Relaxed surfaces of GeTi3O8 (P4122)

Miller indices refer to the conventional cell with roughly a = 7.5 Å, c = 9.5 Å. A slab's termination, or an adsorbate's site, needn't be the most stable one. Unless it was free, the lattice is the bulk crystal's, which may come from another functional.

A (100) slab (8 Ge, 64 O and 24 Ti atoms), relaxed in r2SCAN:
96
Lattice="7.5264 0 0 0 9.4513 0 0 0 27.9243" pbc="T T F"
O 4.746 1.56 7.14
O 2.78 3.165 7.14
O 0.919 1.617 7.279
O 6.607 3.109 7.279
O 4.738 5.387 7.315
O 2.788 8.79 7.315
O 0.904 5.24 7.372
O 6.623 8.937 7.372
Ti 2.889 1.1 7.49
Ti 4.637 3.625 7.49
Ge 6.559 1.258 7.561
Ge 0.967 3.467 7.561
Ti 0.929 5.865 9.124
Ti 4.719 5.926 9.129
Ti 2.808 8.251 9.129
Ti 6.597 8.312 9.124
O 2.887 0.89 9.248
O 4.64 3.836 9.248
O 2.825 6.299 9.158
O 6.583 6.317 9.167
O 0.944 7.86 9.167
O 4.701 7.878 9.158
O 6.544 0.919 9.321
O 0.983 3.807 9.321
O 0.932 5.494 11.14
O 4.711 5.495 11.084
O 2.815 8.682 11.084
O 6.595 8.683 11.14
Ti 2.824 1.188 11.219
Ti 6.58 1.192 11.208
O 0.951 1.568 11.186
O 4.695 1.569 11.215
O 2.831 3.156 11.215
O 6.576 3.158 11.186
Ti 0.946 3.534 11.208
Ti 4.703 3.538 11.219
Ti 4.68 5.9 12.946
Ti 2.846 8.277 12.946
O 2.81 0.776 13.04
O 4.717 3.949 13.04
Ge 0.913 5.907 12.99
O 2.801 6.287 12.996
O 6.594 6.359 13.006
O 0.933 7.818 13.006
O 4.726 7.89 12.996
Ge 6.613 8.27 12.99
O 6.606 0.751 13.075
O 0.92 3.975 13.075
O 0.92 5.477 14.849
O 6.606 8.7 14.849
Ge 6.613 1.181 14.934
O 0.933 1.633 14.918
O 4.726 1.561 14.928
O 6.594 3.092 14.918
O 2.801 3.164 14.928
Ge 0.913 3.545 14.934
O 4.717 5.502 14.885
O 2.81 8.675 14.885
Ti 2.846 1.174 14.979
Ti 4.68 3.552 14.979
Ti 0.946 5.917 16.717
Ti 4.703 5.914 16.706
O 2.831 6.295 16.709
O 6.576 6.293 16.739
O 0.951 7.884 16.739
O 4.695 7.882 16.709
Ti 2.824 8.263 16.706
Ti 6.58 8.26 16.717
O 2.815 0.77 16.841
O 6.595 0.768 16.784
O 0.932 3.958 16.784
O 4.711 3.956 16.841
O 0.983 5.645 18.603
O 6.544 8.532 18.603
O 4.64 5.615 18.676
O 2.887 8.562 18.676
Ti 6.597 1.14 18.8
Ti 2.808 1.2 18.795
O 0.944 1.591 18.757
O 4.701 1.573 18.767
O 6.583 3.135 18.757
O 2.825 3.152 18.767
Ti 4.719 3.525 18.795
Ti 0.929 3.586 18.8
Ti 4.637 5.826 20.435
Ge 0.967 5.984 20.363
Ge 6.559 8.193 20.363
Ti 2.889 8.351 20.435
O 6.623 0.514 20.552
O 2.788 0.661 20.609
O 4.738 4.065 20.609
O 0.904 4.212 20.552
O 6.607 6.342 20.645
O 0.919 7.835 20.645
O 2.78 6.286 20.784
O 4.746 7.891 20.784

A (100) slab (8 Ge, 64 O and 24 Ti atoms), relaxed in r2SCAN:
96
Lattice="7.5264 0 0 0 9.4513 0 0 0 27.9254" pbc="T T F"
O 0.941 1.51 7.144
O 6.585 3.215 7.144
O 4.701 1.539 7.15
O 2.826 3.187 7.15
O 4.698 5.39 7.358
O 2.828 8.787 7.358
Ti 2.803 1.165 7.472
Ti 4.724 3.56 7.472
Ti 6.588 1.171 7.619
Ti 0.938 3.555 7.619
O 0.92 5.381 7.669
O 6.607 8.796 7.669
Ti 4.65 5.859 9.114
Ti 2.876 8.318 9.114
O 2.82 0.89 9.263
O 6.565 1.343 9.344
O 0.962 3.383 9.344
O 4.706 3.835 9.263
Ge 0.955 6.038 9.306
O 2.82 6.319 9.262
O 4.706 7.858 9.262
Ge 6.571 8.139 9.306
O 6.587 6.321 9.364
O 0.939 7.856 9.364
O 0.961 5.329 11.006
O 6.566 8.848 11.006
O 4.686 5.461 11.127
O 2.841 8.716 11.127
Ti 2.857 1.172 11.219
Ge 6.595 1.269 11.171
O 4.723 1.568 11.216
O 2.803 3.158 11.216
Ge 0.932 3.456 11.171
Ti 4.669 3.553 11.219
O 0.924 1.577 11.301
O 6.603 3.149 11.301
O 6.597 6.303 12.947
O 0.929 7.874 12.947
O 6.568 0.795 13.031
O 0.959 3.931 13.031
Ti 0.952 5.901 13.027
Ti 4.701 5.894 12.958
O 2.811 6.301 12.961
O 4.716 7.876 12.961
Ti 2.826 8.283 12.958
Ti 6.574 8.276 13.027
O 2.842 0.802 13.067
O 4.684 3.924 13.067
Ti 6.574 1.175 14.899
Ti 0.952 3.55 14.899
O 0.959 5.521 14.895
O 4.684 5.528 14.858
O 2.842 8.649 14.858
O 6.568 8.656 14.895
Ti 2.826 1.168 14.967
O 0.929 1.578 14.978
O 4.716 1.575 14.964
O 6.597 3.148 14.978
O 2.811 3.151 14.964
Ti 4.701 3.557 14.967
O 6.603 6.302 16.624
O 0.924 7.875 16.624
Ti 4.669 5.898 16.707
O 2.803 6.294 16.71
O 4.723 7.883 16.71
Ti 2.857 8.279 16.707
O 2.841 0.736 16.799
O 4.686 3.99 16.799
Ge 0.932 5.995 16.755
Ge 6.595 8.182 16.755
O 6.566 0.603 16.92
O 0.961 4.122 16.92
Ge 6.571 1.312 18.619
O 0.939 1.595 18.561
O 6.587 3.131 18.561
Ge 0.955 3.413 18.619
O 0.962 6.068 18.581
O 6.565 8.109 18.581
O 4.706 1.594 18.664
O 2.82 3.132 18.664
O 4.706 5.616 18.662
O 2.82 8.561 18.662
Ti 2.876 1.133 18.811
Ti 4.65 3.592 18.811
O 6.607 0.655 20.256
O 0.92 4.071 20.256
Ti 0.938 5.896 20.307
Ti 6.588 8.281 20.307
Ti 4.724 5.891 20.454
Ti 2.803 8.286 20.454
O 2.828 0.664 20.568
O 4.698 4.061 20.568
O 6.585 6.236 20.782
O 2.826 6.265 20.775
O 0.941 7.941 20.782
O 4.701 7.912 20.775

A (201) slab (12 Ge, 96 O and 36 Ti atoms), relaxed in r2SCAN with the first 48 atoms held:
144
Lattice="7.5264 0 0 0 20.3459 0 0 0 24.0819" pbc="T T F"
O 0.931 11.391 10.846
O 4.715 1.232 10.875
O 0.922 1.273 10.908
O 2.818 6.303 10.869
O 6.595 6.286 10.894
O 4.709 11.387 10.876
O 2.812 16.488 10.883
O 6.604 16.541 10.887
Ge 0.914 3.042 11.629
Ti 4.677 3.045 11.598
Ti 2.825 8.139 11.602
Ti 6.583 8.156 11.582
Ti 0.944 13.223 11.632
Ti 4.701 13.224 11.606
Ti 2.85 18.302 11.603
Ge 6.612 18.321 11.579
O 2.826 13.585 11.742
O 6.581 13.603 11.743
O 4.73 18.667 11.735
O 2.797 3.401 11.753
O 6.597 3.466 11.789
O 0.945 8.508 11.763
O 4.7 8.495 11.751
O 0.93 18.739 11.754
O 0.93 4.819 12.328
O 4.73 4.891 12.347
O 2.826 9.974 12.34
O 6.581 9.956 12.339
O 0.945 15.05 12.319
O 4.7 15.063 12.331
O 6.597 20.093 12.293
O 2.797 20.158 12.329
Ti 0.944 10.336 12.45
Ge 0.914 0.17 12.453
Ti 4.677 0.168 12.484
Ge 6.612 5.237 12.503
Ti 2.85 5.256 12.478
Ti 4.701 10.335 12.476
Ti 2.825 15.419 12.48
Ti 6.583 15.402 12.5
O 0.922 1.939 13.174
O 4.715 1.981 13.207
O 6.604 7.017 13.195
O 2.812 7.07 13.199
O 0.931 12.167 13.236
O 4.709 12.172 13.206
O 2.818 17.256 13.213
O 6.595 17.273 13.188
O 0.953 2.711 7.446
O 4.699 2.702 7.361
O 2.794 7.803 7.359
O 4.708 12.822 7.355
O 0.928 12.883 7.392
O 2.824 17.904 7.386
O 6.619 7.93 7.458
O 6.636 17.781 7.649
O 2.818 4.837 8.012
O 6.594 4.869 7.978
O 2.797 14.959 7.983
O 0.942 20.064 8
O 4.71 20.057 7.97
O 4.739 9.915 8.078
O 0.928 9.991 8.073
Ti 4.653 14.414 8.127
O 6.601 14.912 8.107
Ti 4.715 4.317 8.162
Ti 2.836 9.377 8.159
Ge 0.973 14.455 8.233
Ti 2.827 19.565 8.162
Ti 0.932 4.325 8.254
Ge 6.618 9.515 8.282
Ti 6.586 19.508 8.27
O 2.831 1.133 8.803
O 6.582 1.172 8.774
Ti 4.719 1.538 8.828
O 0.948 6.274 8.82
O 4.702 6.283 8.782
Ti 6.588 6.676 8.846
O 6.605 11.285 8.824
O 2.796 11.377 8.813
Ti 0.935 1.52 8.872
Ti 2.827 6.619 8.863
Ge 0.934 11.747 8.87
Ti 4.62 11.713 8.886
O 0.945 16.204 8.863
O 4.719 16.353 8.856
Ti 2.884 16.8 8.857
Ge 6.599 16.561 8.952
O 4.716 3.429 9.697
O 2.829 8.518 9.712
O 0.959 13.485 9.73
O 4.657 13.568 9.699
O 2.822 18.652 9.696
O 0.932 3.429 9.8
O 6.596 8.542 9.781
O 6.577 18.934 9.894
O 6.577 4.624 14.188
O 6.596 15.017 14.301
O 0.932 20.13 14.282
O 2.822 4.906 14.386
O 4.657 9.991 14.383
O 0.959 10.074 14.351
O 2.829 15.04 14.37
O 4.716 20.129 14.385
Ge 6.599 6.997 15.13
Ti 0.935 1.693 15.21
Ti 2.884 6.759 15.225
O 4.719 7.206 15.226
O 0.945 7.354 15.219
Ge 0.934 11.811 15.212
Ti 4.62 11.846 15.196
Ti 2.827 16.94 15.219
Ti 6.588 16.883 15.236
Ti 4.719 1.675 15.254
O 6.582 2.04 15.307
O 2.831 2.08 15.279
O 2.796 12.182 15.269
O 6.605 12.274 15.258
O 0.948 17.285 15.262
O 4.702 17.276 15.3
Ti 6.586 4.051 15.812
Ge 0.973 9.103 15.849
Ge 6.618 14.043 15.799
Ti 0.932 19.234 15.828
Ti 2.827 3.993 15.92
Ti 2.836 14.181 15.923
Ti 4.715 19.241 15.92
O 6.601 8.647 15.975
Ti 4.653 9.145 15.955
O 0.928 13.567 16.009
O 4.739 13.644 16.004
O 0.942 3.495 16.082
O 4.71 3.502 16.112
O 2.797 8.599 16.099
O 2.818 18.722 16.07
O 6.594 18.689 16.104
O 6.636 5.777 16.433
O 0.953 0.502 16.635
O 6.619 15.628 16.624
O 4.699 0.51 16.721
O 2.824 5.654 16.696
O 0.928 10.675 16.69
O 4.708 10.737 16.727
O 2.794 15.756 16.723

A (111) slab (12 Ge, 96 O and 36 Ti atoms), relaxed in r2SCAN with the first 63 atoms held:
144
Lattice="10.6439 0 0 5.322 10.8467 0 0 0 28.259" pbc="T T F"
O 2.636 0.241 11.623
O 7.988 0.222 11.61
O 4.002 2.941 11.597
O 9.325 2.947 11.634
O 7.978 5.655 11.592
O 13.33 5.676 11.603
O 9.313 8.374 11.614
O 5.328 0.914 11.987
O 10.639 0.962 12.039
O 6.642 3.642 11.992
O 11.963 3.607 12.006
O 10.638 6.337 11.989
O 5.327 6.406 12.003
O 11.975 9.046 11.993
O 6.631 9.11 12.016
Ti 11.992 5.366 12.944
Ge 5.322 8.078 12.925
Ti 5.322 2.635 12.961
Ge 10.644 2.618 12.991
Ti 6.67 5.33 12.972
Ti 10.644 8.062 12.955
Ge 6.615 10.771 12.958
Ti 11.971 10.771 12.958
O 1.309 1.586 13.9
O 6.653 1.65 13.923
O 10.649 4.29 13.913
O 5.316 4.36 13.927
O 6.641 7.089 13.91
O 11.964 7.054 13.924
O 5.317 9.734 13.877
O 10.65 9.782 13.929
O 3.991 2.322 14.302
O 9.334 2.376 14.344
O 2.656 5.041 14.324
O 8.008 5.02 14.313
O 4.003 7.75 14.282
O 9.324 7.755 14.319
O 7.958 10.455 14.293
O 13.309 10.474 14.306
Ti 2.682 1.33 15.296
Ti 7.962 1.315 15.287
Ti 3.995 4.042 15.277
Ge 9.351 4.042 15.277
Ti 7.962 6.77 15.266
Ti 13.326 6.755 15.258
Ti 9.296 9.469 15.254
Ti 14.618 9.463 15.299
O 9.324 0.33 16.235
O 2.656 3.044 16.229
O 8.008 3.065 16.24
O 9.334 5.709 16.209
O 7.988 8.457 16.248
O 4.003 0.335 16.272
O 3.991 5.762 16.252
O 13.28 8.477 16.26
O 1.32 1.031 16.629
O 6.641 0.996 16.644
O 5.316 3.725 16.626
O 10.649 3.795 16.64
O 6.653 6.435 16.63
O 5.328 9.149 16.625
O 11.953 6.499 16.654
O 10.639 9.197 16.677
O 1.245 1.024 7.294
O 10.75 3.726 7.341
O 11.864 6.459 7.325
O 6.582 0.957 7.436
O 5.351 9.135 7.361
O 5.311 3.45 7.456
O 10.729 9.212 7.454
O 6.074 6.288 7.555
Ti 11.811 2.515 8.293
Ti 10.861 5.242 8.315
Ti 11.79 7.959 8.348
Ti 5.538 10.659 8.292
Ge 5.394 4.937 8.391
Ti 6.3 7.922 8.439
Ge 6.483 2.43 8.46
Ge 10.88 10.684 8.461
O 10.651 1.689 9.346
O 6.688 4.136 9.327
O 12.089 4.429 9.322
O 10.588 7.085 9.344
O 6.756 9.842 9.28
O 5.353 1.469 9.447
O 12.074 9.767 9.399
O 8.015 2.225 9.586
O 2.714 2.33 9.578
O 9.31 4.988 9.588
O 4.101 5.161 9.615
O 7.958 7.687 9.6
O 9.346 10.384 9.618
O 14.701 10.412 9.633
O 5.223 7.528 9.682
O 13.3 7.658 9.674
Ti 9.282 1.178 10.602
Ti 9.269 6.659 10.62
Ti 8.037 9.335 10.596
Ti 3.911 1.22 10.685
Ti 2.647 3.911 10.683
Ti 8.092 3.944 10.669
Ge 3.95 6.728 10.699
Ti 13.345 9.365 10.657
O 14.562 8.332 11.731
Ti 6.659 2.79 17.539
Ti 0.059 0.03 17.621
Ti 11.937 2.733 17.629
Ti 5.361 5.486 17.609
Ge 10.685 5.466 17.556
Ti 6.609 8.187 17.622
Ge 11.882 8.157 17.578
Ge 10.69 10.822 17.593
O 10.626 7.092 18.549
O 10.641 1.692 18.641
O 6.608 4.38 18.645
O 11.919 4.466 18.603
O 5.319 7.138 18.634
O 11.939 9.802 18.585
O 9.337 10.132 18.586
O 5.252 1.53 18.674
O 6.629 9.844 18.672
O 9.361 5.04 18.794
O 3.965 5.116 18.844
O 13.192 7.775 18.824
O 7.899 2.312 18.894
O 2.594 2.397 18.902
O 7.899 7.73 18.936
O 14.644 10.477 18.88
Ti 3.743 6.963 19.848
Ti 8.303 9.639 19.825
Ti 9.108 1.486 19.897
Ge 3.914 1.709 19.873
Ti 8.218 4.206 19.862
Ti 2.785 4.301 19.884
Ti 9.159 6.919 19.886
Ti 13.43 9.662 19.889
O 3.227 0.388 20.77
O 9.271 3.012 20.846
O 3.996 3.176 20.814
O 9.34 8.429 20.835
O 14.487 8.461 20.846
O 8.025 0.317 20.881
O 8.143 5.69 20.873
O 13.338 5.79 20.876

A (211) slab (16 Ge, 128 O and 48 Ti atoms), relaxed in r2SCAN with the first 72 atoms held:
192
Lattice="12.082 0 0 -2.705 13.9751 0 0 0 27.9475" pbc="T T F"
O 1.208 5.752 11.86
O 10.254 5.776 11.862
O 2.831 12.816 11.864
O 5.833 12.792 11.87
Ge 2.203 2.083 11.971
Ti 11.224 2.068 12.016
Ti 3.853 9.064 12.004
Ti 6.866 9.055 11.98
O 4.83 5.37 12.139
O 7.851 5.366 12.132
O 9.527 12.341 12.141
O 0.47 12.384 12.129
O 3.692 1.083 12.628
O 0.734 1.05 12.651
O 5.399 8.03 12.673
O 8.433 8.046 12.688
Ti 6.381 4.336 12.798
Ti 9.398 4.333 12.801
Ti -1.004 11.342 12.781
Ti 1.996 11.297 12.809
O 7.398 0.583 12.948
O 10.356 0.618 12.927
O 2.986 7.629 12.929
O -0.047 7.636 12.95
O 3.546 10.296 13.447
O 7.928 3.295 13.455
O 10.949 3.3 13.462
O 0.521 10.268 13.482
Ti 1.519 6.57 13.569
Ti 4.532 6.587 13.587
Ge 6.182 13.542 13.579
Ti 9.243 13.589 13.584
O 2.489 2.886 13.692
O 5.524 2.879 13.714
O 7.241 9.861 13.744
O -1.839 9.846 13.762
O 7.686 12.554 14.22
O 6.075 5.544 14.252
O 3.047 5.566 14.255
O -1.336 12.54 14.256
Ti 4.04 1.861 14.41
Ti 7.05 1.874 14.402
Ge -0.355 8.837 14.416
Ge 8.74 8.872 14.394
O 0.65 5.138 14.529
O 9.704 5.145 14.507
O 2.327 12.132 14.517
O 5.388 12.094 14.514
O 5.566 0.815 15.033
O 8.601 0.791 15.031
O 1.144 7.831 15.041
O 10.224 7.855 15.035
Ge 6.892 11.097 15.142
Ti 2.178 4.094 15.151
Ti 11.246 4.103 15.174
Ti 3.831 11.082 15.187
O 0.141 0.409 15.31
O 3.162 0.405 15.303
O 4.839 7.38 15.311
O 7.864 7.423 15.3
O 0.71 3.069 15.844
O 5.422 10.065 15.822
O 8.381 10.098 15.799
O 3.744 3.085 15.859
Ti 9.389 6.336 15.98
Ti 6.389 6.381 15.951
Ti 2.005 13.347 15.971
Ti -1.013 13.351 15.969
O 7.346 2.675 16.121
O 10.38 2.668 16.1
O 0.005 9.598 16.119
O 2.963 9.633 16.098
O 2.869 12.531 7.274
O 10.364 5.433 7.397
O 7.494 5.786 7.438
O -0.023 12.852 7.42
O 0.702 0.871 8.068
Ti 1.331 11.91 8.147
O 9.798 0.891 8.183
Ge 8.786 4.798 8.235
O 5.528 7.732 8.163
O 2.511 7.932 8.155
Ti 4.175 11.757 8.323
Ge -0.513 4.623 8.434
O 1.029 3.816 8.612
O 5.796 10.933 8.608
O 7.858 3.184 8.703
O 0.487 10.167 8.684
Ti -0.646 13.911 8.817
Ti 11.291 0.128 8.876
Ge 6.834 6.712 8.879
Ti 3.947 7.092 8.9
O 2.93 10.637 8.873
O 4.858 3.101 9.029
O 10.177 3.658 8.959
O 9.617 10.209 8.978
O 5.467 5.753 9.532
Ti 2.018 9.095 9.51
Ti 9.348 2.035 9.575
O 8.403 5.844 9.646
O 7.751 12.491 9.604
O -1.895 12.875 9.553
O 1.144 12.932 9.616
Ti 6.338 2.4 9.691
O 2.993 5.482 9.651
Ti -1.006 9.411 9.659
O -0.008 5.623 9.818
O 4.583 12.701 9.811
O 7.91 1.192 10.326
O 11.011 1.195 10.294
O 0.566 8.23 10.278
O 3.641 8.168 10.317
Ti 9.204 11.429 10.335
Ti 6.215 11.53 10.295
Ti 4.505 4.427 10.361
Ge 1.506 4.531 10.351
O 7.228 7.798 10.444
O 10.233 7.813 10.419
O 2.601 0.876 10.503
O 5.554 0.833 10.563
O 2.972 3.52 11.072
O 6.155 3.504 11.088
O -1.216 10.48 11.08
O 7.74 10.499 11.06
Ge 1.352 13.847 11.237
O 0.685 3.08 11.304
Ti 8.756 6.836 11.267
Ti -0.343 6.879 11.259
O 2.319 10.027 11.348
O 5.359 10.081 11.295
Ge 4.323 13.803 11.298
O 9.694 3.008 11.386
O 10.929 5.42 16.617
O 3.544 12.389 16.625
Ti 8.93 1.595 16.697
O 7.909 5.314 16.675
Ge 1.53 8.591 16.684
O 0.526 12.334 16.696
Ti -0.142 1.608 16.765
O 2.506 4.914 16.835
Ti 4.585 8.611 16.778
O 7.081 11.914 16.801
O 5.568 4.889 16.913
O -1.856 11.91 16.892
O 3.003 7.608 17.43
O 1.323 0.617 17.534
O 10.427 0.631 17.54
O 6.001 7.566 17.533
Ge 7.031 3.898 17.639
Ge 4.06 4.073 17.621
O 0.735 7.137 17.604
Ti 8.751 10.974 17.6
O 8.016 0.205 17.657
O 4.948 0.287 17.654
O 9.629 7.271 17.667
Ti -0.332 10.888 17.679
O 8.573 2.849 18.149
Ge 2.192 6.061 18.177
O 1.27 9.68 18.178
Ti 6.859 12.999 18.221
O 5.508 3.008 18.339
O 0.046 2.633 18.388
O 3.107 2.689 18.407
Ti -0.81 6.382 18.424
O 7.753 9.554 18.428
O -1.888 9.946 18.358
Ti 3.877 13.311 18.439
O 4.735 9.541 18.454
O 3.648 5.33 18.926
O 8.32 12.211 18.919
Ti 4.708 1.37 19.065
Ti 9.371 8.338 19.09
O 2.944 11.793 19.105
Ti 1.841 1.681 19.152
O 10.374 4.968 19.204
O 0.763 5.306 19.172
Ti 6.522 8.538 19.214
O 5.399 12.269 19.277
O 7.481 4.625 19.351
O 0.098 11.482 19.371
Ge 9.043 3.852 19.552
O -1.178 7.63 19.747
Ti 1.717 10.652 19.651
O 6.152 0.556 19.781
Ti -0.179 3.631 19.836
O 3.174 0.702 19.879
Ti 4.572 10.559 19.921
O 7.895 7.617 19.951
O 1.141 2.678 20.596
O 10.196 2.989 20.561
O 5.926 9.607 20.63
O 3.012 9.953 20.765
